Relaxed crystal structures

CaTc2Zn3 (P6/mmm), relaxed in PBEsol:
{"group": "P6/mmm", "cell": {"a": 5.185, "c": 4.25}, "sites": [["Ca", "1a", 0, 0, 0], ["Tc", "2c", "1/3", "2/3", 0], ["Zn", "3g", 0.5, 0, 0.5]]}

CaRh3CuZn (P-6m2), relaxed in r2SCAN:
{"group": "P-6m2", "cell": {"a": 5.289, "c": 4.07}, "sites": [["Ca", "1a", 0, 0, 0], ["Zn", "1c", "1/3", "2/3", 0], ["Cu", "1e", "2/3", "1/3", 0], ["Rh", "3k", 0.5004, 0.4996, 0.5]]}

Ca2Tc6Zn7 (P31m), relaxed in r2SCAN:
{"group": "P31m", "cell": {"a": 4.703, "c": 13.925}, "sites": [["Zn", "2b", "1/3", "2/3", 0], ["Tc", "3c", 0.3303, 0, 0.1569], ["Tc", "1a", 0, 0, 0.3044], ["Tc", "2b", "1/3", "2/3", 0.3034], ["Zn", "3c", 0.339, 0, 0.4666], ["Ca", "1a", 0, 0, 0.6663], ["Zn", "2b", "1/3", "2/3", 0.8057], ["Ca", "1a", 0, 0, 0.9162]]}

Ca2Hg11Pb5 (P-62m), relaxed in r2SCAN:
{"group": "P-62m", "cell": {"a": 6.134, "c": 14.94}, "sites": [["Hg", "3f", 0.3044, 0, 0], ["Ca", "2e", 0, 0, 0.1789], ["Pb", "4h", "1/3", "2/3", 0.163], ["Hg", "6i", 0.6534, 0, 0.3389], ["Pb", "1b", 0, 0, 0.5], ["Hg", "2d", "1/3", "2/3", 0.5]]}

Ca2Hg11Pb5 (P3m1), relaxed in r2SCAN:
{"group": "P3m1", "cell": {"a": 5.079, "c": 21.474}, "sites": [["Pb", "1b", "1/3", "2/3", 0.012], ["Hg", "1c", "2/3", "1/3", 0.9606], ["Pb", "1a", 0, 0, 0.0818], ["Hg", "1b", "1/3", "2/3", 0.1663], ["Hg", "1c", "2/3", "1/3", 0.1751], ["Ca", "1a", 0, 0, 0.2489], ["Hg", "1b", "1/3", "2/3", 0.3228], ["Hg", "1c", "2/3", "1/3", 0.3259], ["Pb", "1a", 0, 0, 0.4128], ["Hg", "1b", "1/3", "2/3", 0.5127], ["Hg", "1c", "2/3", "1/3", 0.4747], ["Pb", "1a", 0, 0, 0.5742], ["Hg", "1b", "1/3", "2/3", 0.6637], ["Hg", "1c", "2/3", "1/3", 0.6587], ["Ca", "1a", 0, 0, 0.7383], ["Hg", "1b", "1/3", "2/3", 0.8191], ["Hg", "1c", "2/3", "1/3", 0.8097], ["Pb", "1a", 0, 0, 0.9079]]}

CaPd6CdC (F-43m), relaxed in r2SCAN:
{"group": "F-43m", "cell": {"a": 8.192}, "sites": [["C", "4a", 0, 0, 0], ["Pd", "24f", 0.2532, 0, 0], ["Ca", "4c", 0.25, 0.25, 0.25], ["Cd", "4d", 0.75, 0.75, 0.75]]}

CaPd6AgN (F-43m), relaxed in r2SCAN:
{"group": "F-43m", "cell": {"a": 8.177}, "sites": [["N", "4a", 0, 0, 0], ["Pd", "24f", 0.2555, 0, 0], ["Ca", "4c", 0.25, 0.25, 0.25], ["Ag", "4d", 0.75, 0.75, 0.75]]}

CaPd6CdC (P4mm), relaxed in r2SCAN:
{"group": "P4mm", "cell": {"a": 4.177, "c": 7.982}, "sites": [["C", "1b", 0.5, 0.5, 0], ["Pd", "2c", 0.5, 0, -0.0232], ["Ca", "1a", 0, 0, 0.2536], ["Pd", "1b", 0.5, 0.5, 0.2518], ["Pd", "2c", 0.5, 0, 0.4981], ["Cd", "1a", 0, 0, 0.7267], ["Pd", "1b", 0.5, 0.5, 0.7367]]}

Ca2Pd12Cd2BN (P-4m2), relaxed in r2SCAN:
{"group": "P-4m2", "cell": {"a": 5.815, "c": 8.19}, "sites": [["N", "1a", 0, 0, 0], ["B", "1c", 0.5, 0.5, 0.5], ["Ca", "2g", 0, 0.5, 0.2534], ["Cd", "2g", 0, 0.5, 0.747], ["Pd", "2e", 0, 0, 0.2534], ["Pd", "2f", 0.5, 0.5, 0.243], ["Pd", "4h", 0.2546, 0.2546, 0], ["Pd", "4i", 0.2441, 0.2441, 0.5]]}

CaHg3BrF (P4/nmm), relaxed in r2SCAN:
{"group": "P4/nmm", "origin": 2, "cell": {"a": 3.865, "c": 20.155}, "sites": [["F", "2a", 0.75, 0.25, 0], ["Ca", "2c", 0.25, 0.25, 0.0652], ["Br", "2c", 0.25, 0.25, 0.8658], ["Hg", "2c", 0.25, 0.25, 0.2755], ["Hg", "2c", 0.25, 0.25, 0.6358], ["Hg", "2c", 0.25, 0.25, 0.4561]]}

CaMg2Hg6 (P-3m1), relaxed in PBEsol:
{"group": "P-3m1", "cell": {"a": 4.835, "c": 10.028}, "sites": [["Ca", "1a", 0, 0, 0], ["Mg", "2c", 0, 0, 0.3376], ["Hg", "2d", "1/3", "2/3", 0.1796], ["Hg", "2d", "1/3", "2/3", 0.5168], ["Hg", "2d", "1/3", "2/3", 0.8242]]}

CaAu6Bi2 (P-3m1), relaxed in PBEsol:
{"group": "P-3m1", "cell": {"a": 4.665, "c": 10.26}, "sites": [["Ca", "1a", 0, 0, 0], ["Bi", "2c", 0, 0, 0.3283], ["Au", "2d", "1/3", "2/3", 0.1437], ["Au", "2d", "1/3", "2/3", 0.5407], ["Au", "2d", "1/3", "2/3", 0.8295]]}

CaAu3HgBi (R3m), relaxed in r2SCAN:
{"group": "R3m", "cell": {"a": 5.737, "c": 13.952}, "sites": [["Ca", "3a", 0, 0, 0], ["Bi", "3a", 0, 0, 0.2513], ["Hg", "3a", 0, 0, 0.6192], ["Au", "9b", 0.5007, 0.4993, 0.1197]]}
